Relaxed surfaces of C14F4H3 (P-6)

Miller indices refer to the conventional cell with roughly a = 6.5 Å, c = 5.9 Å. A slab's termination, or an adsorbate's site, needn't be the most stable one. Unless it was free, the lattice is the bulk crystal's, which may come from another functional.

A (0001) slab (112 C, 32 F and 24 H atoms), relaxed in r2SCAN with the first 28 atoms held:
168
Lattice="6.4829 0 0 0 22.4574 0 0 0 24.4753" pbc="T T F"
F 0 0 12.238
H 5.812 1.275 12.238
F 5.356 2.133 12.238
F 1.957 3.572 12.238
H 2.473 4.396 12.238
F 5.652 5.524 12.238
F 3.241 5.614 12.238
H 4.681 5.558 12.238
H 2.57 6.889 12.238
F 2.114 7.748 12.238
F 5.199 9.186 12.238
H 5.714 10.01 12.238
F 2.411 11.138 12.238
F 0 11.229 12.238
H 1.44 11.173 12.238
H 5.812 12.504 12.238
F 5.356 13.362 12.238
F 1.957 14.8 12.238
H 2.473 15.624 12.238
F 3.241 16.843 12.238
H 4.681 16.787 12.238
F 5.652 16.752 12.238
H 2.57 18.118 12.238
F 2.114 18.976 12.238
F 5.199 20.415 12.238
H 5.714 21.239 12.238
H 1.44 22.401 12.238
F 2.411 22.367 12.238
F 2.845 4.975 4.884
H 3.495 5.386 5.504
H 2.13 4.097 5.701
F 5.716 7.6 6.195
F 1.74 3.446 6.333
H 5.001 6.638 6.311
H 2.688 2.204 6.419
H 0.664 7.213 6.396
H 5.084 8.951 6.407
F 4.394 5.77 6.506
F 3.11 16.782 6.525
H 2.424 15.516 6.553
H 4.511 16.535 6.586
H 2.737 18.152 6.589
F 3.3 1.518 6.666
F 1.536 6.944 6.699
F 4.705 9.775 6.719
F 2.039 14.642 6.754
F 5.448 16.358 6.806
F 2.532 19.085 6.809
F 0.351 1.256 7.526
C 0.375 1.273 8.958
C 1.329 0.174 9.291
C 5.429 0.998 9.293
C 3.148 1.808 9.347
C 4.534 2.071 9.339
C 0.854 2.65 9.284
C 2.227 2.891 9.344
C 5.012 3.419 9.337
C 6.413 3.692 9.337
C 1.32 11.438 9.343
C 2.71 11.705 9.349
C 5.486 12.239 9.345
C 0.394 12.508 9.345
C 5.938 21.053 9.341
C 0.858 21.317 9.347
C 2.689 0.459 9.355
C 2.705 4.226 9.371
C 4.098 4.486 9.368
C 0.395 5.031 9.378
C 1.784 5.294 9.38
C 4.564 5.826 9.381
C 5.954 6.097 9.388
C 2.25 6.628 9.391
C 3.638 6.895 9.39
C 6.418 7.432 9.396
C 1.321 7.699 9.397
C 4.101 8.232 9.39
C 5.489 8.501 9.387
C 1.785 9.033 9.383
C 3.174 9.301 9.381
C 5.951 9.835 9.368
C 0.857 10.102 9.361
C 3.635 10.637 9.364
C 5.024 10.905 9.358
C 3.171 13.042 9.356
C 4.559 13.31 9.354
C 0.856 13.843 9.368
C 2.244 14.108 9.372
C 5.022 14.646 9.373
C 6.412 14.913 9.38
C 2.709 15.446 9.391
C 4.094 15.712 9.39
C 0.393 16.247 9.394
C 1.78 16.513 9.399
C 4.558 17.051 9.397
C 5.949 17.316 9.396
C 2.243 17.846 9.408
C 3.631 18.115 9.408
C 6.412 18.65 9.392
C 1.314 18.913 9.405
C 4.091 19.454 9.401
C 5.482 19.724 9.375
C 1.778 20.248 9.404
C 3.162 20.518 9.411
C 3.616 21.85 9.398
C 5 22.127 9.352
C 1.494 0.09 15.118
C 2.883 0.356 15.109
C 5.66 0.891 15.103
C 0.565 1.158 15.109
C 3.346 1.692 15.097
C 4.734 1.959 15.086
C 1.03 2.495 15.096
C 2.419 2.76 15.097
C 5.197 3.295 15.072
C 0.103 3.562 15.079
C 2.883 4.096 15.094
C 4.271 4.363 15.079
C 0.566 4.898 15.088
C 1.956 5.164 15.101
C 4.735 5.7 15.085
C 6.123 5.967 15.089
C 2.42 6.501 15.107
C 3.809 6.767 15.097
C 0.104 7.302 15.098
C 1.492 7.569 15.105
C 4.272 8.104 15.094
C 5.66 8.371 15.098
C 1.957 8.906 15.102
C 3.346 9.173 15.095
C 6.123 9.707 15.106
C 1.03 9.975 15.107
C 3.808 10.51 15.099
C 5.197 10.778 15.106
C 1.493 11.313 15.107
C 2.883 11.58 15.103
C 5.66 12.115 15.106
C 0.567 12.383 15.101
C 3.345 12.918 15.098
C 4.734 13.185 15.098
C 1.03 13.72 15.089
C 2.419 13.987 15.093
C 5.198 14.523 15.09
C 0.104 14.79 15.084
C 2.882 15.325 15.097
C 4.272 15.593 15.097
C 0.567 16.128 15.092
C 1.956 16.395 15.1
C 4.735 16.931 15.105
C 6.124 17.198 15.102
C 2.419 17.733 15.109
C 3.809 18.001 15.107
C 0.104 18.536 15.108
C 1.493 18.803 15.11
C 4.272 19.338 15.103
C 5.661 19.605 15.108
C 1.957 20.141 15.108
C 3.346 20.409 15.101
C 6.123 20.943 15.113
C 1.03 21.21 15.116
C 3.809 21.744 15.103
C 5.197 22.012 15.107
F 4.462 0.615 17.815
F 5.269 6.937 17.811
H 4.89 1.485 17.933
F 5.57 2.748 17.893
F 4.398 4.696 17.908
H 4.945 6.026 17.937
H 4.989 3.725 17.954
